Relaxed structures: Fm-3m KI(100) on P-421m AgYTe2(001)

2 cells of KI(100) on 1 of AgYTe2(001), with [010] along [100]; the film is strained by +1.6% and +1.6% in the plane and −0.1% along its normal. The learned potential PET-MAD placed the film on the substrate, for up to three pairs of terminations. DFT then relaxed up to 6 Å on each side of the interface, with the rest of the substrate held and the rest of the film rigid, and the same atoms of each slab alone.

The interface (10 Ag, 12 I, 12 K, 20 Te and 10 Y atoms), relaxed in r2SCAN+rVV10:
64
Lattice="7.1244 0 0 0 7.1244 0 0 0 56" pbc="T T F"
Te 2.019 1.553 7.096
Te 5.11 5.587 7.095
Y 7.122 3.567 7.955
Ag 3.559 3.57 8.449
Ag 0.001 0.004 8.456
Y 3.564 0.001 9.26
Te 5.609 2.054 9.925
Te 1.514 5.077 9.926
Te 2.12 1.442 11.792
Te 5.004 5.682 11.792
Y 0 3.562 12.178
Ag 0 0 13.116
Ag 3.562 3.562 13.116
Y 3.562 0 14.053
Te 5.682 2.12 14.44
Te 1.442 5.004 14.44
Te 2.12 1.442 16.425
Te 5.004 5.682 16.425
Y 0 3.562 16.812
Ag 0 0 17.749
Ag 3.562 3.562 17.749
Y 3.562 0 18.687
Te 5.682 2.12 19.073
Te 1.442 5.004 19.073
Te 2.12 1.442 21.059
Te 5.004 5.682 21.059
Y 0 3.562 21.446
Ag 0 0 22.383
Ag 3.562 3.562 22.383
Y 3.562 0 23.32
Te 5.683 2.12 23.706
Te 1.442 5.002 23.707
Te 2.099 1.458 25.667
Te 5.025 5.661 25.665
Y 7.123 3.558 26.139
Ag 3.567 3.559 27.012
Ag 0.004 7.117 27.019
Y 3.562 7.118 27.794
Te 5.652 2.086 28.326
Te 1.471 5.025 28.329
I 3.584 7.086 31.026
K 0.019 7.067 31.24
K 3.585 3.522 31.262
I 0.03 3.502 31.748
I 3.568 3.494 34.856
I 0.001 7.057 34.851
K 3.564 7.056 34.853
K 0.004 3.499 35.029
K 3.556 3.47 38.4
I 7.118 3.47 38.4
I 3.556 7.032 38.4
K 7.118 7.032 38.4
I 3.556 3.47 41.904
K 7.118 3.47 41.904
K 3.556 7.032 41.904
I 7.118 7.032 41.904
K 3.567 3.478 45.413
I 7.114 3.469 45.397
K 0.005 7.04 45.413
I 3.551 7.031 45.397
I 3.557 3.469 48.915
K 7.12 3.471 48.876
K 3.558 7.033 48.876
I 7.119 7.032 48.915

The strained slab of Fm-3m KI(100) alone (12 I and 12 K atoms), relaxed in r2SCAN+rVV10:
24
Lattice="7.1244 0 0 0 7.1244 0 0 0 30.72" pbc="T T F"
I 7.113 3.464 6.598
I 3.551 7.026 6.598
K 3.552 3.461 6.662
K 7.115 7.023 6.662
I 3.55 3.46 10.124
K 7.114 3.457 10.1
K 3.552 7.02 10.1
I 7.113 7.022 10.124
K 3.55 3.456 13.607
I 7.112 3.456 13.607
I 3.55 7.018 13.607
K 7.112 7.018 13.607
I 3.55 3.456 17.111
K 7.112 3.456 17.111
K 3.55 7.018 17.111
I 7.112 7.018 17.111
K 3.561 3.464 20.62
I 7.107 3.455 20.604
I 3.545 7.018 20.604
K 7.123 7.026 20.62
I 3.551 3.456 24.122
K 7.114 3.457 24.083
K 3.552 7.019 24.083
I 7.113 7.018 24.122
